Relaxed structures: Im-3m Na(110) on Pm-3m NdZn(110)

9 cells of Na(110) on 6 of NdZn(110), with [1-11] along [2-21]; the film is strained by +0.8% and +0.8% in the plane and −0.4% along its normal. The learned potential PET-MAD placed the film on the substrate, for up to three pairs of terminations. DFT then relaxed up to 6 Å on each side of the interface, with the rest of the substrate held and the rest of the film rigid, and the same atoms of each slab alone.

The interface (Na36Nd30Zn30), relaxed in r2SCAN+rVV10:
96
Lattice="3.6519 10.3292 0 -10.9557 0 0 0 0 35.84" pbc="T T F"
Nd -7.303 5.149 6.667
Nd -3.651 5.149 6.667
Nd 0 5.149 6.667
Nd -7.303 10.313 6.667
Nd -3.651 10.313 6.667
Nd 0.001 10.313 6.667
Zn -9.126 2.565 6.95
Zn -5.474 2.565 6.95
Zn -1.822 2.565 6.95
Zn -5.474 7.73 6.95
Zn -1.822 7.73 6.95
Zn 1.83 7.73 6.95
Zn -9.123 0.005 9.213
Zn -5.471 0.005 9.213
Zn -1.819 0.005 9.213
Zn -9.123 5.169 9.213
Zn -5.471 5.169 9.213
Zn -1.819 5.169 9.213
Nd -7.305 2.583 9.51
Nd -3.653 2.583 9.51
Nd -0.001 2.583 9.51
Nd -7.305 7.747 9.51
Nd -3.653 7.747 9.51
Nd -0.001 7.747 9.51
Nd -7.304 0 12.091
Nd -3.652 0 12.091
Nd 0 0 12.091
Zn -9.13 2.582 12.091
Zn -5.478 2.582 12.091
Zn -1.826 2.582 12.091
Nd -7.304 5.165 12.091
Nd -3.652 5.165 12.091
Nd 0 5.165 12.091
Zn -5.478 7.747 12.091
Zn -1.826 7.747 12.091
Zn 1.826 7.747 12.091
Nd -7.322 2.585 14.623
Nd -3.656 2.582 14.601
Nd 0.015 2.577 14.621
Nd -3.662 7.744 14.639
Nd 0.002 7.747 14.639
Zn -5.468 0.002 14.664
Zn -1.841 0.009 14.686
Zn -9.12 5.176 14.661
Zn -5.471 5.155 14.688
Zn -1.839 5.159 14.664
Nd -7.309 7.746 14.671
Zn -5.495 10.314 14.661
Nd -7.316 0.045 17.125
Zn -5.436 2.604 17.126
Zn -1.875 2.56 17.116
Nd 0.004 5.113 17.128
Nd -0.034 0.012 17.18
Nd -7.284 5.145 17.182
Nd -3.622 5.174 17.199
Zn -1.829 7.746 17.169
Zn 1.787 7.734 17.242
Zn -5.46 7.754 17.244
Nd -0.039 10.321 17.2
Zn -9.135 2.578 17.287
Na -7.355 7.738 19.92
Na -3.515 8.241 19.945
Na -0.26 7.226 19.956
Na -5.766 1.83 20.1
Na -1.644 3.31 20.098
Na -9.536 0.904 20.378
Na -8.816 4.245 20.369
Na -4.99 5.145 20.568
Na 1.237 10.313 20.584
Na -2.439 6.006 23.093
Na -1.363 9.473 23.086
Na 1.567 7.218 23.193
Na -5.358 8.275 23.187
Na -7.74 1.451 23.332
Na -3.722 2.573 23.254
Na 0.3 3.718 23.32
Na -0.741 0.322 23.433
Na -6.694 4.846 23.422
Na -9.808 0.858 26.233
Na -5.75 2.006 26.233
Na -1.693 3.154 26.233
Na -8.591 4.301 26.233
Na -4.533 5.449 26.233
Na -0.476 6.597 26.233
Na -7.374 7.744 26.233
Na -3.316 8.892 26.233
Na 0.742 10.04 26.233
Na -0.881 0.288 29.175
Na -7.779 1.436 29.175
Na -3.721 2.584 29.175
Na 0.336 3.731 29.175
Na -6.562 4.879 29.175
Na -2.504 6.027 29.175
Na 1.553 7.175 29.175
Na -5.345 8.322 29.175
Na -1.287 9.47 29.175

The strained slab of Im-3m Na(110) alone (Na36), relaxed in r2SCAN+rVV10:
36
Lattice="3.6519 10.3292 0 -10.9557 0 0 0 0 22.4" pbc="T T F"
Na -9.849 0.863 6.822
Na -5.808 1.97 6.838
Na -1.681 3.189 6.836
Na -8.592 4.305 6.82
Na -4.582 5.401 6.845
Na -0.467 6.634 6.819
Na -7.392 7.747 6.823
Na -3.369 8.859 6.82
Na 0.752 10.083 6.848
Na -0.902 0.288 9.733
Na -7.814 1.416 9.721
Na -3.745 2.571 9.71
Na 0.325 3.73 9.721
Na -6.586 4.857 9.732
Na -2.523 6.018 9.713
Na 1.539 7.175 9.721
Na -5.375 8.301 9.722
Na -1.318 9.454 9.714
Na -9.831 0.854 12.638
Na -5.774 2.002 12.638
Na -1.716 3.149 12.638
Na -8.614 4.297 12.638
Na -4.556 5.445 12.638
Na -0.499 6.592 12.638
Na -7.397 7.74 12.638
Na -3.339 8.888 12.638
Na 0.718 10.036 12.638
Na -0.904 0.284 15.581
Na -7.802 1.432 15.581
Na -3.745 2.58 15.581
Na 0.313 3.727 15.581
Na -6.585 4.875 15.581
Na -2.527 6.023 15.581
Na 1.53 7.17 15.581
Na -5.368 8.318 15.581
Na -1.31 9.466 15.581
